Relaxed structures from a DFT study of an adlayer of atomic Al on Mo(110)

They can include metastable forms and reference structures, such as a clean host or a free molecule. Learned potentials proposed many of the starting structures, and made any amorphous part.

A slab (Al8Mo64), relaxed in rev-vdW-DF2 with the first 32 atoms held:
72
Lattice="10.9074 0 0 -3.6358 10.2836 0 0 0 22.5" pbc="T T F"
Mo 0 0 6
Mo 2.727 0 6
Mo 5.454 0 6
Mo 8.181 0 6
Mo -0.909 2.571 6
Mo 1.818 2.571 6
Mo 4.545 2.571 6
Mo 7.272 2.571 6
Mo -1.818 5.142 6
Mo 0.909 5.142 6
Mo 3.636 5.142 6
Mo 6.363 5.142 6
Mo -2.727 7.713 6
Mo 0 7.713 6
Mo 2.727 7.713 6
Mo 5.454 7.713 6
Mo 0.909 1.285 8.226
Mo 3.636 1.285 8.226
Mo 6.363 1.285 8.226
Mo 9.089 1.285 8.226
Mo 0 3.856 8.226
Mo 2.727 3.856 8.226
Mo 5.454 3.856 8.226
Mo 8.181 3.856 8.226
Mo -0.909 6.427 8.226
Mo 1.818 6.427 8.226
Mo 4.545 6.427 8.226
Mo 7.272 6.427 8.226
Mo -1.818 8.998 8.226
Mo 0.909 8.998 8.226
Mo 3.636 8.998 8.226
Mo 6.363 8.998 8.226
Mo 0.027 0.008 10.446
Mo 9.071 5.133 10.438
Mo 0.896 5.152 10.436
Mo -2.722 7.719 10.448
Mo -0.001 7.741 10.446
Mo 5.452 7.692 10.438
Mo 4.558 10.275 10.436
Mo 2.735 0.011 10.476
Mo 5.472 0.005 10.468
Mo 1.817 2.59 10.468
Mo 4.536 2.558 10.45
Mo 7.273 2.555 10.475
Mo 9.992 2.578 10.475
Mo 3.62 5.138 10.475
Mo 6.349 5.123 10.453
Mo 2.735 7.709 10.475
Mo 9.044 1.243 12.634
Mo 3.648 1.303 12.615
Mo 6.352 1.282 12.629
Mo 2.727 3.845 12.629
Mo 5.435 3.829 12.621
Mo 0.026 3.895 12.627
Mo -0.92 6.437 12.567
Mo 1.793 6.37 12.634
Mo 7.294 6.459 12.596
Mo 3.664 9.036 12.627
Mo 6.375 8.991 12.567
Mo 0.929 1.325 12.666
Mo 8.142 3.812 12.724
Mo 4.516 6.376 12.724
Mo 0.94 9.03 12.666
Mo -1.775 9.058 12.758
Al -0.84 2.532 14.707
Al 6.389 5.179 14.698
Al -0.028 7.602 14.745
Al 2.667 7.764 14.707
Al 7.177 10.22 14.745
Al -1.592 5.162 14.795
Al 5.397 7.933 14.795
Al 8.146 7.663 14.872

A slab (Al10Mo64), relaxed in rev-vdW-DF2 with the first 32 atoms held:
74
Lattice="10.9074 0 0 -3.6358 10.2836 0 0 0 22.5" pbc="T T F"
Mo 0 0 6
Mo 2.727 0 6
Mo 5.454 0 6
Mo 8.181 0 6
Mo -0.909 2.571 6
Mo 1.818 2.571 6
Mo 4.545 2.571 6
Mo 7.272 2.571 6
Mo -1.818 5.142 6
Mo 0.909 5.142 6
Mo 3.636 5.142 6
Mo 6.363 5.142 6
Mo -2.727 7.713 6
Mo 0 7.713 6
Mo 2.727 7.713 6
Mo 5.454 7.713 6
Mo 0.909 1.285 8.226
Mo 3.636 1.285 8.226
Mo 6.363 1.285 8.226
Mo 9.089 1.285 8.226
Mo 0 3.856 8.226
Mo 2.727 3.856 8.226
Mo 5.454 3.856 8.226
Mo 8.181 3.856 8.226
Mo -0.909 6.427 8.226
Mo 1.818 6.427 8.226
Mo 4.545 6.427 8.226
Mo 7.272 6.427 8.226
Mo -1.818 8.998 8.226
Mo 0.909 8.998 8.226
Mo 3.636 8.998 8.226
Mo 6.363 8.998 8.226
Mo 0.912 5.141 10.425
Mo 5.448 7.705 10.447
Mo 1.812 10.277 10.421
Mo 0.015 0.014 10.455
Mo 1.826 2.574 10.482
Mo 4.536 2.561 10.45
Mo 7.276 2.584 10.451
Mo 9.994 2.569 10.457
Mo 3.635 5.13 10.483
Mo 9.085 5.14 10.457
Mo 6.368 5.151 10.457
Mo -2.726 7.722 10.469
Mo -0.006 7.71 10.46
Mo 2.736 7.717 10.461
Mo -0.918 10.274 10.481
Mo 4.55 10.28 10.455
Mo 6.373 1.278 12.588
Mo 5.451 3.842 12.614
Mo 0.017 3.862 12.597
Mo -0.944 6.443 12.644
Mo 1.82 6.396 12.614
Mo 0.923 8.991 12.614
Mo 6.359 9.001 12.594
Mo 0.912 1.282 12.684
Mo 3.621 1.259 12.675
Mo 9.064 1.296 12.651
Mo 2.732 3.833 12.712
Mo 8.192 3.909 12.691
Mo 4.524 6.404 12.681
Mo 7.278 6.446 12.658
Mo -1.825 9.008 12.726
Mo 3.657 9.022 12.67
Al 5.453 0.005 14.749
Al 0.673 5.208 14.737
Al 7.082 10.249 14.741
Al 7.333 2.405 14.784
Al 4.568 2.598 14.783
Al -0.769 2.663 14.781
Al 6.336 5.067 14.753
Al 2.741 7.588 14.787
Al -0.044 7.791 14.768
Al 5.585 7.787 14.785

A slab (Al10Mo64), relaxed in rev-vdW-DF2 with the first 32 atoms held:
74
Lattice="10.9074 0 0 -3.6358 10.2836 0 0 0 22.5" pbc="T T F"
Mo 0 0 6
Mo 2.727 0 6
Mo 5.454 0 6
Mo 8.181 0 6
Mo -0.909 2.571 6
Mo 1.818 2.571 6
Mo 4.545 2.571 6
Mo 7.272 2.571 6
Mo -1.818 5.142 6
Mo 0.909 5.142 6
Mo 3.636 5.142 6
Mo 6.363 5.142 6
Mo -2.727 7.713 6
Mo 0 7.713 6
Mo 2.727 7.713 6
Mo 5.454 7.713 6
Mo 0.909 1.285 8.226
Mo 3.636 1.285 8.226
Mo 6.363 1.285 8.226
Mo 9.089 1.285 8.226
Mo 0 3.856 8.226
Mo 2.727 3.856 8.226
Mo 5.454 3.856 8.226
Mo 8.181 3.856 8.226
Mo -0.909 6.427 8.226
Mo 1.818 6.427 8.226
Mo 4.545 6.427 8.226
Mo 7.272 6.427 8.226
Mo -1.818 8.998 8.226
Mo 0.909 8.998 8.226
Mo 3.636 8.998 8.226
Mo 6.363 8.998 8.226
Mo 0.013 0.009 10.444
Mo 7.279 2.564 10.423
Mo 0.901 5.149 10.423
Mo 8.168 7.704 10.444
Mo 2.734 0.023 10.455
Mo -0.903 2.565 10.464
Mo 1.826 2.587 10.486
Mo 4.552 2.578 10.467
Mo 3.629 5.135 10.467
Mo 6.354 5.125 10.486
Mo 9.083 5.148 10.464
Mo -0.007 7.726 10.457
Mo 2.731 7.724 10.459
Mo 5.447 7.69 10.455
Mo 1.814 10.272 10.459
Mo 4.552 10.27 10.457
Mo 6.371 1.294 12.595
Mo 9.11 1.258 12.644
Mo 8.167 3.822 12.633
Mo 0.014 3.89 12.632
Mo 1.81 6.419 12.595
Mo -0.929 6.454 12.644
Mo -1.822 8.997 12.598
Mo 6.367 8.999 12.598
Mo 0.948 1.315 12.724
Mo 3.644 1.308 12.667
Mo 2.763 3.843 12.663
Mo 5.418 3.87 12.663
Mo 4.536 6.405 12.667
Mo 7.233 6.397 12.724
Mo 0.898 8.972 12.682
Mo 3.647 9.025 12.682
Al 7.428 2.332 14.746
Al 0.756 5.377 14.745
Al 5.517 0.119 14.775
Al -0.757 2.616 14.802
Al 8.94 5.097 14.802
Al 2.665 7.593 14.775
Al -2.565 7.765 14.818
Al 5.495 7.782 14.753
Al -0.95 10.213 14.754
Al 7.11 10.231 14.818

A slab (Al10Mo64), relaxed in rev-vdW-DF2 with the first 32 atoms held:
74
Lattice="10.9074 0 0 -3.6358 10.2836 0 0 0 22.5" pbc="T T F"
Mo 0 0 6
Mo 2.727 0 6
Mo 5.454 0 6
Mo 8.181 0 6
Mo -0.909 2.571 6
Mo 1.818 2.571 6
Mo 4.545 2.571 6
Mo 7.272 2.571 6
Mo -1.818 5.142 6
Mo 0.909 5.142 6
Mo 3.636 5.142 6
Mo 6.363 5.142 6
Mo -2.727 7.713 6
Mo 0 7.713 6
Mo 2.727 7.713 6
Mo 5.454 7.713 6
Mo 0.909 1.285 8.226
Mo 3.636 1.285 8.226
Mo 6.363 1.285 8.226
Mo 9.089 1.285 8.226
Mo 0 3.856 8.226
Mo 2.727 3.856 8.226
Mo 5.454 3.856 8.226
Mo 8.181 3.856 8.226
Mo -0.909 6.427 8.226
Mo 1.818 6.427 8.226
Mo 4.545 6.427 8.226
Mo 7.272 6.427 8.226
Mo -1.818 8.998 8.226
Mo 0.909 8.998 8.226
Mo 3.636 8.998 8.226
Mo 6.363 8.998 8.226
Mo 2.726 0.008 10.428
Mo 7.262 2.557 10.436
Mo 3.631 5.134 10.442
Mo 2.735 7.714 10.427
Mo 7.266 10.276 10.442
Mo 8.19 0.005 10.465
Mo -0.911 2.576 10.466
Mo 1.815 2.579 10.473
Mo 4.546 2.581 10.466
Mo 0.903 5.128 10.464
Mo 6.368 5.142 10.466
Mo -1.808 5.156 10.455
Mo 0.005 7.719 10.463
Mo 5.463 7.712 10.472
Mo 8.17 7.703 10.464
Mo 1.811 10.274 10.482
Mo 0.869 1.284 12.638
Mo 3.614 1.256 12.615
Mo 8.183 3.86 12.59
Mo 1.814 6.448 12.585
Mo 4.556 6.389 12.639
Mo -1.794 9.001 12.585
Mo 3.619 8.967 12.614
Mo 6.339 1.253 12.672
Mo 9.089 1.307 12.657
Mo 0.006 3.835 12.698
Mo 2.786 3.888 12.699
Mo 5.474 3.864 12.657
Mo -0.904 6.435 12.665
Mo 7.248 6.428 12.698
Mo 0.914 9.004 12.694
Mo 6.373 9.065 12.699
Al 4.516 2.476 14.736
Al 4.453 10.231 14.736
Al 2.431 0.063 14.756
Al 1.668 2.61 14.795
Al 7.346 2.684 14.776
Al 9.011 5.046 14.777
Al 0.937 5.347 14.785
Al 2.868 7.47 14.755
Al 5.528 7.593 14.796
Al -2.554 7.815 14.786

A slab (Al10Mo64), relaxed in rev-vdW-DF2 with the first 32 atoms held:
74
Lattice="10.9074 0 0 -3.6358 10.2836 0 0 0 22.5" pbc="T T F"
Mo 0 0 6
Mo 2.727 0 6
Mo 5.454 0 6
Mo 8.181 0 6
Mo -0.909 2.571 6
Mo 1.818 2.571 6
Mo 4.545 2.571 6
Mo 7.272 2.571 6
Mo -1.818 5.142 6
Mo 0.909 5.142 6
Mo 3.636 5.142 6
Mo 6.363 5.142 6
Mo -2.727 7.713 6
Mo 0 7.713 6
Mo 2.727 7.713 6
Mo 5.454 7.713 6
Mo 0.909 1.285 8.226
Mo 3.636 1.285 8.226
Mo 6.363 1.285 8.226
Mo 9.089 1.285 8.226
Mo 0 3.856 8.226
Mo 2.727 3.856 8.226
Mo 5.454 3.856 8.226
Mo 8.181 3.856 8.226
Mo -0.909 6.427 8.226
Mo 1.818 6.427 8.226
Mo 4.545 6.427 8.226
Mo 7.272 6.427 8.226
Mo -1.818 8.998 8.226
Mo 0.909 8.998 8.226
Mo 3.636 8.998 8.226
Mo 6.363 8.998 8.226
Mo 4.55 2.568 10.421
Mo 0.91 5.148 10.435
Mo 9.085 5.135 10.425
Mo 5.45 7.694 10.442
Mo 4.554 10.279 10.448
Mo 0.008 0.02 10.454
Mo -0.909 2.57 10.489
Mo 1.817 2.584 10.479
Mo 7.276 2.564 10.456
Mo 3.63 5.135 10.487
Mo 6.365 5.15 10.473
Mo 0.008 7.729 10.45
Mo 2.732 7.709 10.486
Mo 8.175 7.718 10.456
Mo -0.919 10.275 10.47
Mo 1.814 10.27 10.455
Mo 6.368 1.241 12.619
Mo 3.632 1.307 12.6
Mo 5.442 3.828 12.624
Mo 8.181 3.868 12.64
Mo -0.924 6.445 12.564
Mo 3.66 9.014 12.649
Mo 6.375 8.995 12.582
Mo 0.909 1.307 12.71
Mo 9.057 1.26 12.695
Mo 0.036 3.883 12.653
Mo 2.718 3.863 12.667
Mo 1.805 6.375 12.65
Mo 4.524 6.392 12.716
Mo 7.284 6.447 12.665
Mo -1.815 8.994 12.67
Mo 0.952 9.015 12.697
Al 2.735 7.681 14.724
Al 2.838 0.086 14.777
Al 4.735 2.298 14.757
Al 7.394 2.393 14.785
Al -0.725 2.56 14.796
Al 6.343 5.056 14.772
Al -1.651 5.196 14.769
Al -0.073 7.575 14.769
Al 5.553 7.846 14.791
Al 7.268 10.084 14.796

A slab (Al12Mo64), relaxed in rev-vdW-DF2 with the first 32 atoms held:
76
Lattice="10.9074 0 0 -3.6358 10.2836 0 0 0 22.5" pbc="T T F"
Mo 0 0 6
Mo 2.727 0 6
Mo 5.454 0 6
Mo 8.181 0 6
Mo -0.909 2.571 6
Mo 1.818 2.571 6
Mo 4.545 2.571 6
Mo 7.272 2.571 6
Mo -1.818 5.142 6
Mo 0.909 5.142 6
Mo 3.636 5.142 6
Mo 6.363 5.142 6
Mo -2.727 7.713 6
Mo 0 7.713 6
Mo 2.727 7.713 6
Mo 5.454 7.713 6
Mo 0.909 1.285 8.226
Mo 3.636 1.285 8.226
Mo 6.363 1.285 8.226
Mo 9.089 1.285 8.226
Mo 0 3.856 8.226
Mo 2.727 3.856 8.226
Mo 5.454 3.856 8.226
Mo 8.181 3.856 8.226
Mo -0.909 6.427 8.226
Mo 1.818 6.427 8.226
Mo 4.545 6.427 8.226
Mo 7.272 6.427 8.226
Mo -1.818 8.998 8.226
Mo 0.909 8.998 8.226
Mo 3.636 8.998 8.226
Mo 6.363 8.998 8.226
Mo 2.728 0 10.428
Mo 1.824 2.575 10.443
Mo 3.629 5.138 10.443
Mo 2.726 7.713 10.428
Mo 5.456 7.72 10.443
Mo 7.27 10.276 10.443
Mo 8.181 0.012 10.467
Mo 4.556 2.575 10.467
Mo 7.259 2.553 10.455
Mo 9.994 2.574 10.464
Mo 0.897 5.138 10.467
Mo 6.367 5.139 10.464
Mo -1.806 5.16 10.455
Mo 0.006 7.721 10.483
Mo 8.181 7.7 10.467
Mo 1.812 10.276 10.483
Mo 0.894 1.296 12.602
Mo 3.633 1.274 12.63
Mo 2.727 3.857 12.648
Mo 8.181 3.857 12.603
Mo 1.821 6.439 12.63
Mo 4.559 6.417 12.602
Mo -1.808 9.005 12.629
Mo 3.626 8.992 12.63
Mo 6.363 8.998 12.648
Mo 6.359 1.28 12.713
Mo 9.1 1.299 12.684
Mo -0.009 3.842 12.684
Mo 5.462 3.871 12.684
Mo -0.905 6.433 12.713
Mo 7.261 6.414 12.684
Mo 0.909 8.998 12.708
Al 2.705 0.015 14.804
Al 10.834 0.166 14.801
Al 4.544 2.423 14.83
Al 1.638 2.585 14.801
Al 7.368 2.707 14.822
Al 8.993 5.006 14.821
Al 3.816 5.128 14.801
Al 0.91 5.29 14.83
Al 5.527 7.548 14.801
Al 2.749 7.697 14.804
Al -2.588 7.763 14.83
Al 4.406 10.233 14.83

A slab (Al12Mo64), relaxed in rev-vdW-DF2 with the first 32 atoms held:
76
Lattice="10.9074 0 0 -3.6358 10.2836 0 0 0 22.5" pbc="T T F"
Mo 0 0 6
Mo 2.727 0 6
Mo 5.454 0 6
Mo 8.181 0 6
Mo -0.909 2.571 6
Mo 1.818 2.571 6
Mo 4.545 2.571 6
Mo 7.272 2.571 6
Mo -1.818 5.142 6
Mo 0.909 5.142 6
Mo 3.636 5.142 6
Mo 6.363 5.142 6
Mo -2.727 7.713 6
Mo 0 7.713 6
Mo 2.727 7.713 6
Mo 5.454 7.713 6
Mo 0.909 1.285 8.226
Mo 3.636 1.285 8.226
Mo 6.363 1.285 8.226
Mo 9.089 1.285 8.226
Mo 0 3.856 8.226
Mo 2.727 3.856 8.226
Mo 5.454 3.856 8.226
Mo 8.181 3.856 8.226
Mo -0.909 6.427 8.226
Mo 1.818 6.427 8.226
Mo 4.545 6.427 8.226
Mo 7.272 6.427 8.226
Mo -1.818 8.998 8.226
Mo 0.909 8.998 8.226
Mo 3.636 8.998 8.226
Mo 6.363 8.998 8.226
Mo -0.909 2.571 10.428
Mo 4.545 2.571 10.428
Mo 0 7.713 10.428
Mo 5.454 7.713 10.428
Mo 0.008 0.007 10.462
Mo 5.462 0.007 10.462
Mo 1.818 2.571 10.466
Mo 7.272 2.571 10.467
Mo 0.917 5.149 10.462
Mo 3.628 5.134 10.462
Mo 6.371 5.149 10.462
Mo 9.082 5.134 10.462
Mo -2.727 7.713 10.467
Mo 2.727 7.713 10.466
Mo -0.916 10.276 10.462
Mo 4.537 10.276 10.462
Mo 3.649 1.289 12.621
Mo 9.103 1.289 12.621
Mo -0.013 3.852 12.622
Mo 5.441 3.852 12.623
Mo -0.896 6.431 12.621
Mo 4.558 6.431 12.621
Mo 0.896 8.994 12.622
Mo 6.349 8.994 12.622
Mo 0.93 1.303 12.692
Mo 6.383 1.303 12.692
Mo 2.707 3.838 12.692
Mo 8.161 3.838 12.692
Mo 1.838 6.445 12.692
Mo 7.292 6.445 12.692
Mo -1.838 8.98 12.692
Mo 3.616 8.98 12.692
Al 2.73 0.124 14.825
Al 8.184 0.124 14.825
Al -0.907 2.568 14.776
Al 4.546 2.568 14.776
Al 0.911 5.015 14.826
Al 6.364 5.015 14.826
Al -1.814 5.266 14.825
Al 3.639 5.265 14.825
Al 0.001 7.71 14.776
Al 5.455 7.71 14.776
Al 1.82 10.156 14.826
Al 7.274 10.157 14.825

A slab (Al12Mo64), relaxed in rev-vdW-DF2 with the first 32 atoms held:
76
Lattice="10.9074 0 0 -3.6358 10.2836 0 0 0 22.5" pbc="T T F"
Mo 0 0 6
Mo 2.727 0 6
Mo 5.454 0 6
Mo 8.181 0 6
Mo -0.909 2.571 6
Mo 1.818 2.571 6
Mo 4.545 2.571 6
Mo 7.272 2.571 6
Mo -1.818 5.142 6
Mo 0.909 5.142 6
Mo 3.636 5.142 6
Mo 6.363 5.142 6
Mo -2.727 7.713 6
Mo 0 7.713 6
Mo 2.727 7.713 6
Mo 5.454 7.713 6
Mo 0.909 1.285 8.226
Mo 3.636 1.285 8.226
Mo 6.363 1.285 8.226
Mo 9.089 1.285 8.226
Mo 0 3.856 8.226
Mo 2.727 3.856 8.226
Mo 5.454 3.856 8.226
Mo 8.181 3.856 8.226
Mo -0.909 6.427 8.226
Mo 1.818 6.427 8.226
Mo 4.545 6.427 8.226
Mo 7.272 6.427 8.226
Mo -1.818 8.998 8.226
Mo 0.909 8.998 8.226
Mo 3.636 8.998 8.226
Mo 6.363 8.998 8.226
Mo 0 0 10.437
Mo 2.734 0.01 10.445
Mo -0.902 2.581 10.445
Mo 4.538 2.561 10.445
Mo 7.272 2.571 10.436
Mo 0.902 5.132 10.445
Mo 3.636 5.142 10.436
Mo 6.369 5.152 10.445
Mo 0 7.713 10.437
Mo 2.734 7.723 10.445
Mo 8.173 7.703 10.445
Mo 4.538 10.274 10.445
Mo 5.454 0 10.503
Mo 1.818 2.571 10.503
Mo -1.818 5.142 10.503
Mo 5.454 7.713 10.503
Mo 9.089 1.286 12.571
Mo 5.453 3.857 12.571
Mo 1.819 6.427 12.571
Mo -1.818 8.998 12.571
Mo 0.895 1.266 12.681
Mo 3.635 1.285 12.691
Mo 6.376 1.305 12.681
Mo 8.167 3.838 12.681
Mo 0 3.856 12.691
Mo 2.74 3.875 12.681
Mo -0.895 6.446 12.681
Mo 4.532 6.409 12.681
Mo 7.272 6.428 12.691
Mo 0.896 8.979 12.681
Mo 3.635 8.999 12.691
Mo 6.375 9.017 12.681
Al 8.291 0.153 14.801
Al 9.89 2.417 14.801
Al 4.653 2.725 14.801
Al 6.257 4.986 14.801
Al 1.02 5.295 14.801
Al 2.617 7.56 14.801
Al -2.618 7.867 14.801
Al -1.017 10.129 14.801
Al 5.455 0.001 14.855
Al 1.818 2.57 14.856
Al -1.817 5.142 14.856
Al 5.453 7.711 14.856

A slab (Al12Mo64), relaxed in rev-vdW-DF2 with the first 32 atoms held:
76
Lattice="10.9074 0 0 -3.6358 10.2836 0 0 0 22.5" pbc="T T F"
Mo 0 0 6
Mo 2.727 0 6
Mo 5.454 0 6
Mo 8.181 0 6
Mo -0.909 2.571 6
Mo 1.818 2.571 6
Mo 4.545 2.571 6
Mo 7.272 2.571 6
Mo -1.818 5.142 6
Mo 0.909 5.142 6
Mo 3.636 5.142 6
Mo 6.363 5.142 6
Mo -2.727 7.713 6
Mo 0 7.713 6
Mo 2.727 7.713 6
Mo 5.454 7.713 6
Mo 0.909 1.285 8.226
Mo 3.636 1.285 8.226
Mo 6.363 1.285 8.226
Mo 9.089 1.285 8.226
Mo 0 3.856 8.226
Mo 2.727 3.856 8.226
Mo 5.454 3.856 8.226
Mo 8.181 3.856 8.226
Mo -0.909 6.427 8.226
Mo 1.818 6.427 8.226
Mo 4.545 6.427 8.226
Mo 7.272 6.427 8.226
Mo -1.818 8.998 8.226
Mo 0.909 8.998 8.226
Mo 3.636 8.998 8.226
Mo 6.363 8.998 8.226
Mo 1.819 2.57 10.442
Mo 7.267 2.572 10.431
Mo 3.626 5.144 10.448
Mo 5.454 7.724 10.442
Mo -0.904 10.279 10.428
Mo 7.271 10.276 10.443
Mo 8.183 0.018 10.489
Mo 4.549 2.577 10.466
Mo 9.995 2.562 10.47
Mo -1.809 5.149 10.465
Mo 0.897 5.126 10.458
Mo 6.364 5.148 10.459
Mo 0.005 7.703 10.47
Mo 2.732 7.732 10.45
Mo 8.178 7.697 10.466
Mo 1.814 10.277 10.469
Mo 0.899 1.279 12.602
Mo 3.63 1.282 12.638
Mo 8.18 3.84 12.601
Mo 1.814 6.426 12.625
Mo 4.55 6.44 12.607
Mo -1.802 8.988 12.617
Mo 6.37 9.003 12.643
Mo 6.375 1.312 12.653
Mo 9.088 1.276 12.708
Mo -0.009 3.841 12.68
Mo 2.726 3.853 12.663
Mo 5.446 3.884 12.671
Mo -0.902 6.433 12.709
Mo 7.253 6.403 12.683
Mo 0.905 8.982 12.693
Mo 3.651 9.016 12.701
Al 0.061 0.017 14.787
Al 1.622 2.523 14.808
Al 4.491 2.529 14.847
Al 7.215 2.734 14.777
Al 9.001 4.978 14.817
Al 3.835 5.168 14.807
Al 0.924 5.251 14.824
Al 2.635 7.639 14.843
Al -2.601 7.716 14.813
Al 5.453 7.696 14.777
Al -0.786 10.139 14.808
Al 5.675 0.014 14.851

A slab (Al14Mo64), relaxed in rev-vdW-DF2 with the first 32 atoms held:
78
Lattice="10.9074 0 0 -3.6358 10.2836 0 0 0 22.5" pbc="T T F"
Mo 0 0 6
Mo 2.727 0 6
Mo 5.454 0 6
Mo 8.181 0 6
Mo -0.909 2.571 6
Mo 1.818 2.571 6
Mo 4.545 2.571 6
Mo 7.272 2.571 6
Mo -1.818 5.142 6
Mo 0.909 5.142 6
Mo 3.636 5.142 6
Mo 6.363 5.142 6
Mo -2.727 7.713 6
Mo 0 7.713 6
Mo 2.727 7.713 6
Mo 5.454 7.713 6
Mo 0.909 1.285 8.226
Mo 3.636 1.285 8.226
Mo 6.363 1.285 8.226
Mo 9.089 1.285 8.226
Mo 0 3.856 8.226
Mo 2.727 3.856 8.226
Mo 5.454 3.856 8.226
Mo 8.181 3.856 8.226
Mo -0.909 6.427 8.226
Mo 1.818 6.427 8.226
Mo 4.545 6.427 8.226
Mo 7.272 6.427 8.226
Mo -1.818 8.998 8.226
Mo 0.909 8.998 8.226
Mo 3.636 8.998 8.226
Mo 6.363 8.998 8.226
Mo 0 0 10.444
Mo -0.909 2.584 10.446
Mo 1.815 2.573 10.444
Mo 7.266 2.575 10.449
Mo 0.896 5.138 10.446
Mo 3.636 5.141 10.444
Mo -0.006 7.717 10.449
Mo 2.727 7.726 10.446
Mo 5.451 7.715 10.444
Mo 4.532 10.279 10.446
Mo 2.733 0.002 10.454
Mo 5.455 0 10.491
Mo 4.545 2.565 10.454
Mo -1.817 5.141 10.491
Mo 6.369 5.143 10.454
Mo 8.181 7.707 10.454
Mo 0.902 1.282 12.64
Mo 9.076 1.295 12.59
Mo 2.727 3.863 12.641
Mo 5.462 3.851 12.638
Mo 1.804 6.437 12.59
Mo 4.538 6.424 12.64
Mo -1.81 8.993 12.638
Mo 6.363 9.005 12.641
Mo 3.628 1.29 12.676
Mo 6.381 1.297 12.71
Mo 8.176 3.836 12.709
Mo 0.003 3.855 12.695
Mo -0.891 6.439 12.71
Mo 7.264 6.432 12.677
Mo 0.904 8.977 12.709
Mo 3.639 8.996 12.695
Al 8.365 0.063 14.825
Al 2.004 2.436 14.812
Al 9.998 2.376 14.825
Al 1.093 5.205 14.825
Al 2.727 7.517 14.825
Al 5.64 7.578 14.813
Al 4.886 2.447 14.859
Al 6.593 4.858 14.861
Al -1.622 5.002 14.938
Al 3.836 4.999 14.857
Al -2.385 7.589 14.86
Al -0.678 10 14.861
Al -3.435 10.142 14.857
Al 2.015 10.143 14.938

A slab (Al14Mo64), relaxed in rev-vdW-DF2 with the first 32 atoms held:
78
Lattice="10.9074 0 0 -3.6358 10.2836 0 0 0 22.5" pbc="T T F"
Mo 0 0 6
Mo 2.727 0 6
Mo 5.454 0 6
Mo 8.181 0 6
Mo -0.909 2.571 6
Mo 1.818 2.571 6
Mo 4.545 2.571 6
Mo 7.272 2.571 6
Mo -1.818 5.142 6
Mo 0.909 5.142 6
Mo 3.636 5.142 6
Mo 6.363 5.142 6
Mo -2.727 7.713 6
Mo 0 7.713 6
Mo 2.727 7.713 6
Mo 5.454 7.713 6
Mo 0.909 1.285 8.226
Mo 3.636 1.285 8.226
Mo 6.363 1.285 8.226
Mo 9.089 1.285 8.226
Mo 0 3.856 8.226
Mo 2.727 3.856 8.226
Mo 5.454 3.856 8.226
Mo 8.181 3.856 8.226
Mo -0.909 6.427 8.226
Mo 1.818 6.427 8.226
Mo 4.545 6.427 8.226
Mo 7.272 6.427 8.226
Mo -1.818 8.998 8.226
Mo 0.909 8.998 8.226
Mo 3.636 8.998 8.226
Mo 6.363 8.998 8.226
Mo 1.814 2.576 10.439
Mo 4.541 2.57 10.438
Mo 7.272 2.574 10.444
Mo 3.63 5.14 10.44
Mo 2.725 7.725 10.429
Mo -0.907 10.278 10.447
Mo 8.184 0.01 10.477
Mo 9.992 2.577 10.468
Mo -1.812 5.146 10.476
Mo 0.897 5.129 10.459
Mo 6.369 5.151 10.455
Mo -0.004 7.71 10.461
Mo 5.455 7.725 10.452
Mo 8.177 7.711 10.456
Mo 1.814 10.276 10.467
Mo 7.265 10.281 10.452
Mo 0.908 1.289 12.599
Mo 3.631 1.301 12.642
Mo 5.442 3.874 12.631
Mo 1.809 6.44 12.6
Mo 4.529 6.444 12.629
Mo -1.804 8.993 12.636
Mo 6.349 1.31 12.657
Mo 9.109 1.278 12.711
Mo 0.003 3.839 12.714
Mo 8.19 3.83 12.672
Mo 2.728 3.866 12.654
Mo -0.89 6.435 12.695
Mo 7.271 6.41 12.683
Mo 0.907 8.989 12.703
Mo 3.629 9.007 12.678
Mo 6.373 8.984 12.693
Al 0.235 0.028 14.828
Al 1.821 2.462 14.792
Al 4.728 2.477 14.818
Al 3.829 5.071 14.846
Al 1.073 5.224 14.843
Al -2.358 7.593 14.83
Al 2.716 7.582 14.817
Al -0.677 10.09 14.844
Al 7.662 2.303 14.886
Al 6.588 4.849 14.89
Al -1.596 4.899 14.875
Al 5.672 7.422 14.865
Al 4.816 10.008 14.933
Al 2.053 10.21 14.891
